Relaxed point defects in MgZn4Te5 (P3m1)

Each is one defect in a periodic cell, named by the atoms that it adds and removes. Nearby atoms may have rearranged, and its site needn't be the most stable one. Unless it was free, the lattice is the bulk crystal's, which may come from another functional.

As in place of one Te atom (AsMg18Te89Zn72, charge -1), relaxed in r2SCAN+rVV10:
180
Lattice="12.9912 0 0 6.4956 11.2507 0 0 0 35.871" pbc="T T T"
Mg 4.338 0.017 0.003
Mg 8.667 0.019 0.003
Mg 12.997 0.031 0.026
Mg 6.502 3.766 -0.002
Mg 10.839 3.766 0.026
Mg 15.158 3.765 0.024
Mg 8.668 7.521 -0.002
Mg 12.999 7.517 0.003
Te 12.997 0.04 2.798
Te 6.504 3.729 2.772
Te 10.875 3.711 2.795
Te 15.131 3.718 2.793
Te 4.332 7.494 2.771
Te 8.67 7.49 2.773
Te 12.995 7.478 2.775
Te 10.827 11.238 2.777
Te 15.162 11.239 2.776
Zn 6.495 6.232 3.646
Zn 4.316 2.497 3.666
Zn 8.687 2.5 3.664
Zn 10.821 6.208 3.666
Zn 15.163 6.212 3.666
Zn 8.638 9.993 3.667
Zn 12.989 9.979 3.657
Zn 17.347 9.999 3.664
Zn 13.001 2.487 3.988
Te 4.327 2.533 6.292
Te 8.683 2.532 6.291
As 13.003 2.516 6.346
Te 10.822 6.232 6.292
Te 15.183 6.231 6.291
Te 6.506 6.262 6.278
Te 8.635 10.018 6.293
Te 12.998 10.008 6.287
Te 17.359 10.015 6.291
Mg 10.997 3.661 7.245
Mg 15.002 3.663 7.248
Mg 4.319 0.019 7.316
Mg 8.685 0.019 7.317
Mg 12.993 0.21 7.251
Mg 6.504 3.761 7.348
Mg 4.339 7.514 7.348
Mg 8.672 7.516 7.345
Mg 13.001 7.484 7.314
Te 8.661 -0.001 10.12
Te 12.988 0.006 10.095
Te 6.495 3.741 10.142
Te 10.831 3.742 10.092
Te 15.151 3.746 10.094
Te 4.328 7.498 10.144
Te 8.662 7.497 10.143
Te 12.989 7.49 10.12
Te 10.824 11.248 10.12
Zn 4.304 2.501 10.998
Zn 8.679 2.502 10.998
Zn 12.987 2.497 10.986
Zn 6.49 6.24 11.011
Zn 10.824 6.22 11.002
Zn 15.147 6.223 11.002
Zn 8.641 10.01 10.996
Zn 12.987 9.989 11
Zn 17.333 10.012 10.999
Te 4.329 2.51 13.657
Te 8.666 2.51 13.657
Te 12.99 2.512 13.651
Te 6.497 6.259 13.666
Te 10.828 6.256 13.659
Te 15.157 6.255 13.66
Te 8.659 10.015 13.656
Te 12.991 10.008 13.657
Te 17.326 10.014 13.658
Zn 4.333 0.012 14.522
Zn 8.666 0.012 14.521
Zn 12.995 0.022 14.525
Zn 6.5 3.757 14.524
Zn 10.834 3.758 14.527
Zn 15.155 3.757 14.526
Zn 8.668 7.516 14.523
Zn 12.996 7.507 14.523
Zn 17.323 7.515 14.523
Te 2.162 3.738 17.181
Te 6.491 3.737 17.18
Te 10.821 3.737 17.183
Te 4.325 7.489 17.18
Te 8.658 7.489 17.18
Te 12.987 7.488 17.178
Te 6.492 11.239 17.182
Te 10.824 11.238 17.178
Te 15.15 11.238 17.177
Zn 4.323 2.485 18.054
Zn 8.653 2.485 18.054
Zn 12.984 2.486 18.055
Zn 6.488 6.236 18.052
Zn 10.819 6.235 18.054
Zn 15.148 6.235 18.054
Zn 8.654 9.987 18.054
Zn 12.984 9.985 18.053
Zn 17.313 9.987 18.053
Te 4.334 2.496 20.706
Te 8.665 2.496 20.706
Te 12.995 2.495 20.706
Te 6.5 6.247 20.705
Te 10.83 6.246 20.705
Te 15.16 6.246 20.706
Te 8.664 9.996 20.706
Te 12.996 9.997 20.704
Te 17.326 9.996 20.706
Zn 2.173 3.747 21.585
Zn 6.504 3.748 21.585
Zn 10.834 3.747 21.585
Zn 4.339 7.498 21.585
Zn 8.669 7.498 21.585
Zn 12.999 7.498 21.585
Zn 6.504 11.248 21.586
Zn 10.835 11.248 21.585
Zn 15.165 11.248 21.585
Te 2.162 3.741 24.229
Te 6.492 3.741 24.229
Te 10.823 3.74 24.229
Te 4.327 7.491 24.229
Te 8.657 7.491 24.229
Te 12.988 7.491 24.228
Te 6.492 11.241 24.229
Te 10.823 11.241 24.228
Te 15.153 11.24 24.229
Zn 4.324 2.487 25.108
Zn 8.654 2.487 25.108
Zn 12.984 2.487 25.108
Zn 6.489 6.238 25.109
Zn 10.819 6.238 25.108
Zn 15.15 6.238 25.108
Zn 8.654 9.988 25.108
Zn 12.984 9.988 25.109
Zn 17.315 9.988 25.109
Te 4.329 2.503 27.746
Te 8.658 2.504 27.747
Te 12.989 2.504 27.746
Te 6.494 6.254 27.748
Te 10.823 6.255 27.746
Te 15.154 6.254 27.747
Te 8.659 10.004 27.747
Te 12.989 10.004 27.747
Te 17.319 10.005 27.747
Zn 0.002 0.005 28.633
Zn 4.332 0.005 28.635
Zn 8.663 0.005 28.633
Zn 2.167 3.755 28.632
Zn 6.497 3.755 28.634
Zn 10.828 3.756 28.632
Zn 8.663 7.506 28.635
Zn 12.993 7.505 28.633
Zn 17.323 7.506 28.634
Te 2.164 3.734 31.265
Te 6.495 3.734 31.27
Te 10.825 3.734 31.266
Te 4.328 7.486 31.269
Te 8.663 7.485 31.27
Te 12.991 7.485 31.268
Te 6.495 11.237 31.268
Te 10.824 11.236 31.27
Te 15.158 11.237 31.269
Zn 4.325 2.481 32.159
Zn 8.658 2.482 32.16
Zn 12.987 2.482 32.159
Zn 6.491 6.233 32.152
Zn 10.823 6.229 32.16
Zn 15.151 6.229 32.158
Zn 8.655 9.982 32.161
Zn 12.988 9.983 32.152
Zn 17.319 9.983 32.16
Te 4.333 2.519 34.782
Te 8.675 2.522 34.783
Te 12.999 2.521 34.778
Te 6.504 6.268 34.775
Te 10.835 6.263 34.783
Te 15.164 6.262 34.781
Te 8.662 10.026 34.784
Te 12.999 10.017 34.778
Te 17.335 10.025 34.784
Mg 17.327 7.52 35.867

As in place of one Te atom (AsMg18Te89Zn72, atomic moments summing to 0.6 μB), relaxed in r2SCAN+rVV10:
180
Lattice="12.9912 0 0 6.4956 11.2507 0 0 0 35.871" pbc="T T T"
Mg 4.33 0.026 0.005
Mg 8.665 0.026 0.006
Mg 12.993 0.027 0.016
Mg 6.5 3.769 0.018
Mg 10.839 3.77 0.021
Mg 15.147 3.768 0.025
Mg 8.665 7.523 0.003
Mg 12.994 7.528 0.005
Mg 17.323 7.524 0.005
Te 12.982 0.024 2.797
Te 6.49 3.724 2.811
Te 10.848 3.721 2.807
Te 15.12 3.721 2.819
Te 4.321 7.485 2.795
Te 8.659 7.484 2.786
Te 12.985 7.493 2.792
Te 10.813 11.24 2.789
Te 15.158 11.241 2.792
Zn 4.305 2.484 3.69
Zn 8.674 2.486 3.694
Zn 6.488 6.231 3.666
Zn 10.817 6.219 3.672
Zn 15.143 6.224 3.675
Zn 8.631 9.987 3.664
Zn 12.982 9.993 3.668
Zn 17.327 9.993 3.676
Zn 12.975 2.48 3.902
As 12.963 2.456 6.286
Te 4.241 2.566 6.325
Te 8.749 2.566 6.325
Te 6.485 6.256 6.3
Te 10.831 6.297 6.304
Te 15.126 6.266 6.312
Te 8.665 10 6.298
Te 17.363 10.035 6.312
Te 13.003 10.092 6.305
Mg 13.051 0.145 7.329
Mg 11.046 3.787 7.338
Mg 4.306 0.048 7.372
Mg 8.702 0.05 7.376
Mg 14.947 3.744 7.367
Mg 6.498 3.756 7.372
Mg 8.648 7.509 7.39
Mg 17.318 7.52 7.382
Mg 12.984 7.587 7.367
Te 12.984 0.006 10.144
Te 10.828 3.753 10.141
Te 4.321 0.003 10.162
Te 8.655 0.003 10.164
Te 6.489 3.752 10.159
Te 15.133 3.751 10.156
Te 8.657 7.504 10.172
Te 12.982 7.51 10.158
Te 17.312 7.503 10.167
Zn 4.313 2.502 11.042
Zn 8.657 2.504 11.042
Zn 10.82 6.241 11.047
Zn 15.138 6.25 11.048
Zn 8.639 10.01 11.05
Zn 17.317 10.007 11.048
Zn 12.97 2.492 11.065
Zn 6.485 6.253 11.05
Zn 12.98 10.005 11.054
Te 4.327 2.522 13.683
Te 8.662 2.522 13.683
Te 12.988 2.517 13.7
Te 6.493 6.268 13.689
Te 10.826 6.268 13.688
Te 15.154 6.269 13.687
Te 8.659 10.02 13.69
Te 12.989 10.022 13.691
Te 17.322 10.019 13.689
Zn 4.33 0.025 14.565
Zn 8.665 0.024 14.564
Zn 12.995 0.019 14.572
Zn 6.499 3.77 14.564
Zn 10.829 3.773 14.57
Zn 15.158 3.773 14.569
Zn 8.665 7.521 14.566
Zn 12.993 7.522 14.566
Zn 17.323 7.522 14.566
Te 6.488 3.742 17.207
Te 10.818 3.744 17.211
Te 15.149 3.744 17.21
Te 8.653 7.494 17.208
Te 12.983 7.495 17.208
Te 17.313 7.493 17.208
Te 10.819 11.245 17.208
Te 15.15 11.245 17.206
Te 19.479 11.243 17.212
Zn 4.319 2.49 18.089
Zn 8.649 2.49 18.089
Zn 12.98 2.49 18.089
Zn 6.484 6.239 18.087
Zn 10.815 6.241 18.089
Zn 15.144 6.241 18.089
Zn 8.65 9.99 18.089
Zn 12.98 9.992 18.088
Zn 17.309 9.99 18.089
Te 4.331 2.497 20.731
Te 8.661 2.497 20.731
Te 12.992 2.497 20.731
Te 6.497 6.247 20.729
Te 10.827 6.247 20.731
Te 15.157 6.247 20.73
Te 8.662 9.997 20.731
Te 12.992 9.998 20.731
Te 17.323 9.997 20.731
Zn 2.17 3.748 21.609
Zn 6.501 3.749 21.609
Zn 10.831 3.748 21.609
Zn 4.335 7.498 21.609
Zn 8.666 7.498 21.609
Zn 12.996 7.498 21.609
Zn 6.501 11.249 21.609
Zn 10.831 11.248 21.609
Zn 15.162 11.249 21.609
Te 2.161 3.744 24.251
Te 6.491 3.744 24.251
Te 10.821 3.744 24.251
Te 4.326 7.494 24.251
Te 8.656 7.494 24.251
Te 12.986 7.494 24.251
Te 6.491 11.244 24.251
Te 10.821 11.244 24.251
Te 15.152 11.244 24.251
Zn 4.322 2.492 25.132
Zn 8.652 2.492 25.131
Zn 12.983 2.491 25.131
Zn 6.487 6.242 25.133
Zn 10.817 6.242 25.132
Zn 15.148 6.242 25.132
Zn 8.652 9.992 25.132
Zn 12.982 9.992 25.133
Zn 17.313 9.992 25.132
Te 4.333 2.505 27.774
Te 8.662 2.505 27.774
Te 12.993 2.505 27.774
Te 6.497 6.254 27.776
Te 10.828 6.255 27.775
Te 15.158 6.256 27.774
Te 8.663 10.005 27.775
Te 12.992 10.005 27.776
Te 17.322 10.005 27.775
Zn 0.006 0.006 28.654
Zn 4.336 0.007 28.656
Zn 8.666 0.007 28.656
Zn 2.172 3.757 28.654
Zn 6.502 3.756 28.657
Zn 10.832 3.756 28.654
Zn 4.336 7.506 28.657
Zn 8.667 7.506 28.656
Zn 12.997 7.506 28.656
Te 2.161 3.736 31.294
Te 6.49 3.734 31.297
Te 10.82 3.735 31.294
Te 4.324 7.485 31.297
Te 8.655 7.485 31.296
Te 12.985 7.485 31.296
Te 6.49 11.235 31.292
Te 10.819 11.238 31.296
Te 15.151 11.237 31.296
Zn 4.32 2.484 32.173
Zn 8.652 2.483 32.171
Zn 12.982 2.482 32.164
Zn 6.486 6.231 32.17
Zn 10.817 6.231 32.17
Zn 15.146 6.231 32.171
Zn 8.651 9.983 32.169
Zn 12.981 9.984 32.167
Zn 17.313 9.983 32.169
Te 4.329 2.53 34.81
Te 8.669 2.527 34.806
Te 12.995 2.521 34.794
Te 6.499 6.269 34.806
Te 10.832 6.269 34.804
Te 15.158 6.267 34.807
Te 8.661 10.026 34.803
Te 12.994 10.029 34.8
Te 17.327 10.025 34.803
